Relaxed structures: P63/mmc NiAs(10-10) on Fm-3m CaS(100)

8 cells of NiAs(10-10) on 9 of CaS(100), with [1-213] along [011]; the film is strained by +3.4% and −2.2% in the plane and −0.4% along its normal. The learned potential PET-MAD placed the film on the substrate, for up to three pairs of terminations. DFT then relaxed up to 6 Å on each side of the interface, with the rest of the substrate held and the rest of the film rigid, and the same atoms of each slab alone.

The interface (64 As, 63 Ca, 64 Ni and 63 S atoms), relaxed in r2SCAN+rVV10:
254
Lattice="-12.0579 0 0 -4.0193 -12.0579 0 0 0 44.8" pbc="T T F"
S -14.064 -10.05 7.002
S -10.045 -10.05 7.002
S -6.026 -10.05 7.002
S -14.064 -6.031 7.002
S -10.045 -6.031 7.002
S -6.026 -6.031 7.002
S -10.045 -2.012 7.002
S -6.026 -2.012 7.002
S -2.006 -2.012 7.002
Ca -12.054 -8.041 7.083
Ca -8.035 -8.041 7.083
Ca -4.016 -8.041 7.083
Ca -12.055 -4.022 7.083
Ca -8.035 -4.022 7.083
Ca -4.016 -4.022 7.083
Ca -12.054 -0.003 7.083
Ca -8.035 -0.003 7.083
Ca -4.016 -0.003 7.083
Ca -14.065 -10.049 9.842
Ca -10.046 -10.049 9.842
Ca -6.027 -10.049 9.842
Ca -14.065 -6.03 9.842
Ca -10.046 -6.03 9.842
Ca -6.027 -6.03 9.842
Ca -10.046 -2.01 9.842
Ca -6.027 -2.01 9.842
Ca -2.007 -2.01 9.842
S -12.057 -8.039 9.876
S -8.038 -8.039 9.876
S -4.019 -8.039 9.876
S -12.057 -4.02 9.876
S -8.038 -4.02 9.876
S -4.019 -4.02 9.876
S -8.038 -0.001 9.876
S -4.019 -0.001 9.876
S 0 -0.001 9.876
S -14.067 -10.048 12.699
S -10.048 -10.048 12.699
S -6.029 -10.048 12.699
Ca -12.058 -8.039 12.699
Ca -8.039 -8.039 12.699
Ca -4.019 -8.039 12.699
S -10.048 -6.029 12.699
S -6.029 -6.029 12.699
S -2.01 -6.029 12.699
Ca -12.058 -4.019 12.699
Ca -8.039 -4.019 12.699
Ca -4.019 -4.019 12.699
S -10.048 -2.01 12.699
S -6.029 -2.01 12.699
S -2.01 -2.01 12.699
Ca -8.039 0 12.699
Ca -4.019 0 12.699
Ca 0 0 12.699
Ca -14.067 -10.048 15.541
Ca -10.048 -10.048 15.541
Ca -6.029 -10.048 15.541
S -12.058 -8.039 15.541
S -8.039 -8.039 15.541
S -4.019 -8.039 15.541
Ca -10.048 -6.029 15.541
Ca -6.029 -6.029 15.541
Ca -2.01 -6.029 15.541
S -12.058 -4.019 15.541
S -8.039 -4.019 15.541
S -4.019 -4.019 15.541
Ca -10.048 -2.01 15.541
Ca -6.029 -2.01 15.541
Ca -2.01 -2.01 15.541
S -8.039 0 15.541
S -4.019 0 15.541
S 0 0 15.541
S -14.067 -10.048 18.383
S -10.048 -10.048 18.383
S -6.029 -10.048 18.383
Ca -12.058 -8.039 18.383
Ca -8.039 -8.039 18.383
Ca -4.019 -8.039 18.383
S -10.048 -6.029 18.383
S -6.029 -6.029 18.383
S -2.01 -6.029 18.383
Ca -12.058 -4.019 18.383
Ca -8.039 -4.019 18.383
Ca -4.019 -4.019 18.383
S -10.048 -2.01 18.383
S -6.029 -2.01 18.383
S -2.01 -2.01 18.383
Ca -8.039 0 18.383
Ca -4.019 0 18.383
Ca 0 0 18.383
Ca -14.06 -10.056 21.207
Ca -10.056 -10.039 21.213
Ca -6.036 -10.048 21.229
S -12.066 -8.035 21.216
S -8.04 -8.044 21.223
S -4.014 -8.045 21.168
Ca -10.035 -6.036 21.223
Ca -6.044 -6.023 21.201
Ca -2.012 -6.023 21.221
S -12.069 -4.002 21.194
S -8.042 -4.012 21.217
S -4.01 -4.01 21.245
Ca -10.045 -2 21.223
Ca -6.029 -2.018 21.236
Ca -2.019 -2.006 21.194
S -8.042 0.001 21.221
S -4.013 -0.011 21.208
S -0.009 -0.004 21.245
Ca -4.03 -8.024 23.921
Ca -8.085 -12.013 24.005
S -10.094 -10.05 23.989
S -6.011 -10.06 24.026
S -6.058 -6.062 23.978
S -10.011 -6.008 24.025
S -2.021 -6.019 24.01
Ca -12.009 -4.046 23.964
S -10.087 -1.993 24.019
S -5.987 -2.019 24.041
Ca -4.006 -12.019 24.095
S -14.038 -10.012 24.076
Ca -8.047 -8.072 24.097
Ca -12.044 -7.987 24.053
Ca -4.06 -4.079 24.112
Ca -8.043 -3.995 24.064
Ca -8.008 -0.027 24.06
S -2.013 -1.999 24.172
As -14.457 -10.902 26.702
As -2.389 -1.906 26.713
As -8.285 -10.778 26.808
As -10.402 -7.889 26.784
As -12.344 -4.801 26.836
As -6.359 -4.836 26.783
As -8.276 -1.737 26.786
As -4.298 -7.796 26.855
Ni -12.472 -11.536 27.766
Ni -4.322 -10.049 27.77
Ni -8.416 -8.559 27.771
Ni -12.345 -7.051 27.784
Ni -4.382 -5.559 27.806
Ni -2.273 -4.108 27.841
Ni -8.337 -4.021 27.771
Ni -12.448 -2.498 27.821
Ni -4.34 -0.991 27.756
Ni -6.349 -11.63 27.87
Ni -10.292 -10.168 27.901
Ni -14.385 -8.634 27.866
Ni -6.307 -7.106 27.873
Ni -10.386 -5.587 27.886
Ni -6.37 -2.561 27.897
Ni -10.269 -1.145 27.868
As -6.379 -9.37 28.617
As -12.309 -9.299 28.633
As -2.359 -6.366 28.614
As -8.33 -6.295 28.629
As -10.432 -3.355 28.635
As -4.318 -3.298 28.646
As -6.413 -0.329 28.63
As -0.238 -0.25 28.64
As -3.368 -9.381 29.819
As -9.314 -9.297 29.829
As -11.402 -6.37 29.832
As -5.314 -6.303 29.832
As -7.393 -3.365 29.816
As -1.314 -3.309 29.823
As -9.333 -0.268 29.81
As -3.375 -0.338 29.796
Ni -15.386 -11.625 30.821
Ni -9.381 -11.578 30.773
Ni -13.391 -10.073 30.781
Ni -7.329 -10.11 30.793
Ni -11.359 -8.619 30.806
Ni -5.355 -8.579 30.788
Ni -9.369 -7.058 30.792
Ni -3.32 -7.095 30.793
Ni -13.395 -5.58 30.783
Ni -7.343 -5.605 30.806
Ni -11.364 -4.085 30.802
Ni -5.344 -4.052 30.778
Ni -3.326 -2.578 30.828
Ni -9.382 -2.546 30.767
Ni -7.335 -1.074 30.797
Ni -1.331 -1.042 30.759
As -11.372 -10.853 31.804
As -5.343 -10.853 31.804
As -13.381 -7.839 31.804
As -7.352 -7.839 31.804
As -9.362 -4.824 31.804
As -3.333 -4.824 31.804
As -11.372 -1.81 31.804
As -5.343 -1.81 31.804
As -14.386 -10.853 32.843
As -8.357 -10.853 32.843
As -10.367 -7.838 32.843
As -4.338 -7.838 32.843
As -12.376 -4.824 32.843
As -6.347 -4.824 32.843
As -8.357 -1.81 32.843
As -2.328 -1.81 32.843
Ni -12.383 -11.607 33.861
Ni -6.354 -11.607 33.861
Ni -10.359 -10.097 33.861
Ni -4.33 -10.097 33.861
Ni -14.392 -8.593 33.861
Ni -8.363 -8.593 33.861
Ni -12.368 -7.082 33.861
Ni -6.339 -7.082 33.861
Ni -10.373 -5.578 33.861
Ni -4.344 -5.578 33.861
Ni -8.349 -4.067 33.861
Ni -2.32 -4.067 33.861
Ni -12.383 -2.564 33.861
Ni -6.354 -2.564 33.861
Ni -10.359 -1.053 33.861
Ni -4.33 -1.053 33.861
As -12.376 -9.346 34.817
As -6.347 -9.346 34.817
As -8.357 -6.331 34.817
As -2.328 -6.331 34.817
As -10.367 -3.317 34.817
As -4.338 -3.317 34.817
As -6.347 -0.303 34.817
As -0.318 -0.303 34.817
As -9.362 -9.344 36.022
As -3.333 -9.344 36.022
As -11.372 -6.329 36.022
As -5.343 -6.329 36.022
As -7.353 -3.315 36.022
As -1.324 -3.315 36.022
As -9.362 -0.3 36.022
As -3.333 -0.3 36.022
Ni -15.445 -11.6 36.798
Ni -9.416 -11.6 36.798
Ni -13.33 -10.106 36.797
Ni -7.301 -10.106 36.797
Ni -11.426 -8.586 36.798
Ni -5.397 -8.586 36.798
Ni -9.31 -7.091 36.797
Ni -3.281 -7.091 36.797
Ni -13.435 -5.571 36.798
Ni -7.406 -5.571 36.798
Ni -11.32 -4.077 36.797
Ni -5.291 -4.077 36.797
Ni -9.416 -2.557 36.798
Ni -3.387 -2.557 36.798
Ni -7.301 -1.062 36.797
Ni -1.272 -1.062 36.797
As -11.374 -10.856 37.848
As -5.345 -10.856 37.848
As -13.383 -7.842 37.848
As -7.354 -7.842 37.848
As -9.364 -4.827 37.848
As -3.335 -4.827 37.848
As -11.374 -1.813 37.848
As -5.345 -1.813 37.848

The strained slab of P63/mmc NiAs(10-10) alone (64 As and 64 Ni atoms), relaxed in r2SCAN+rVV10:
128
Lattice="-12.0579 0 0 -4.0193 -12.0579 0 0 0 25.6" pbc="T T F"
As -14.575 -10.978 7.258
As -8.178 -10.725 7.257
As -10.562 -7.966 7.256
As -4.155 -7.707 7.255
As -6.538 -4.952 7.255
As -12.188 -4.693 7.256
As -2.514 -1.937 7.257
As -8.175 -1.682 7.258
Ni -6.295 -11.757 8.324
Ni -12.532 -11.453 8.338
Ni -10.219 -10.249 8.337
Ni -4.401 -9.942 8.323
Ni -14.333 -8.743 8.325
Ni -8.518 -8.432 8.338
Ni -6.196 -7.241 8.337
Ni -12.441 -6.923 8.323
Ni -10.309 -5.736 8.324
Ni -4.497 -5.42 8.338
Ni -2.175 -4.228 8.339
Ni -8.417 -3.917 8.324
Ni -6.291 -2.717 8.324
Ni -12.531 -2.41 8.337
Ni -10.217 -1.208 8.339
Ni -4.396 -0.905 8.323
As -6.524 -9.463 9.082
As -12.213 -9.225 9.083
As -2.505 -6.449 9.084
As -8.187 -6.21 9.084
As -10.537 -3.435 9.083
As -4.169 -3.198 9.084
As -6.517 -0.418 9.082
As -0.154 -0.182 9.082
As -9.366 -9.345 10.313
As -3.338 -9.346 10.312
As -11.375 -6.331 10.312
As -5.346 -6.331 10.312
As -7.355 -3.315 10.312
As -1.326 -3.315 10.313
As -9.365 -0.301 10.313
As -3.337 -0.302 10.312
Ni -5.339 -4.068 11.25
Ni -15.396 -11.611 11.293
Ni -9.372 -11.607 11.253
Ni -13.379 -10.096 11.253
Ni -7.354 -10.093 11.292
Ni -11.377 -8.596 11.293
Ni -5.353 -8.592 11.252
Ni -9.359 -7.082 11.251
Ni -3.335 -7.08 11.293
Ni -13.392 -5.578 11.252
Ni -7.357 -5.581 11.294
Ni -11.373 -4.065 11.293
Ni -9.371 -2.564 11.254
Ni -3.338 -2.567 11.294
Ni -1.321 -1.053 11.252
Ni -7.354 -1.049 11.292
As -11.375 -10.852 12.285
As -5.346 -10.852 12.285
As -13.385 -7.837 12.285
As -7.356 -7.837 12.285
As -9.366 -4.823 12.285
As -3.337 -4.823 12.285
As -11.375 -1.808 12.285
As -5.346 -1.808 12.285
As -14.389 -10.852 13.324
As -8.361 -10.852 13.324
As -10.37 -7.837 13.324
As -4.341 -7.837 13.324
As -12.38 -4.823 13.324
As -6.351 -4.823 13.324
As -8.361 -1.808 13.324
As -2.332 -1.808 13.324
Ni -12.386 -11.606 14.341
Ni -6.357 -11.606 14.341
Ni -10.362 -10.095 14.342
Ni -4.333 -10.095 14.342
Ni -14.396 -8.592 14.341
Ni -8.367 -8.592 14.341
Ni -12.372 -7.081 14.342
Ni -6.343 -7.081 14.342
Ni -10.377 -5.577 14.341
Ni -4.348 -5.577 14.341
Ni -8.353 -4.066 14.342
Ni -2.324 -4.066 14.342
Ni -12.386 -2.563 14.341
Ni -6.357 -2.563 14.341
Ni -10.362 -1.052 14.342
Ni -4.333 -1.052 14.342
As -12.38 -9.345 15.298
As -6.351 -9.345 15.298
As -8.361 -6.33 15.298
As -2.332 -6.33 15.298
As -10.37 -3.316 15.298
As -4.341 -3.316 15.298
As -6.351 -0.301 15.298
As -0.322 -0.301 15.298
As -9.366 -9.343 16.503
As -3.337 -9.343 16.503
As -11.376 -6.328 16.503
As -5.347 -6.328 16.503
As -7.356 -3.314 16.503
As -1.327 -3.314 16.503
As -9.366 -0.299 16.503
As -3.337 -0.299 16.503
Ni -15.449 -11.599 17.279
Ni -9.42 -11.599 17.279
Ni -13.333 -10.105 17.278
Ni -7.304 -10.105 17.278
Ni -11.429 -8.585 17.279
Ni -5.4 -8.585 17.279
Ni -9.314 -7.09 17.278
Ni -3.285 -7.09 17.278
Ni -13.439 -5.57 17.279
Ni -7.41 -5.57 17.279
Ni -11.324 -4.076 17.278
Ni -5.295 -4.076 17.278
Ni -9.42 -2.556 17.279
Ni -3.391 -2.556 17.279
Ni -7.304 -1.061 17.278
Ni -1.276 -1.061 17.278
As -11.377 -10.855 18.328
As -5.348 -10.855 18.328
As -13.387 -7.841 18.328
As -7.358 -7.841 18.328
As -9.368 -4.826 18.328
As -3.339 -4.826 18.328
As -11.377 -1.812 18.328
As -5.348 -1.812 18.328
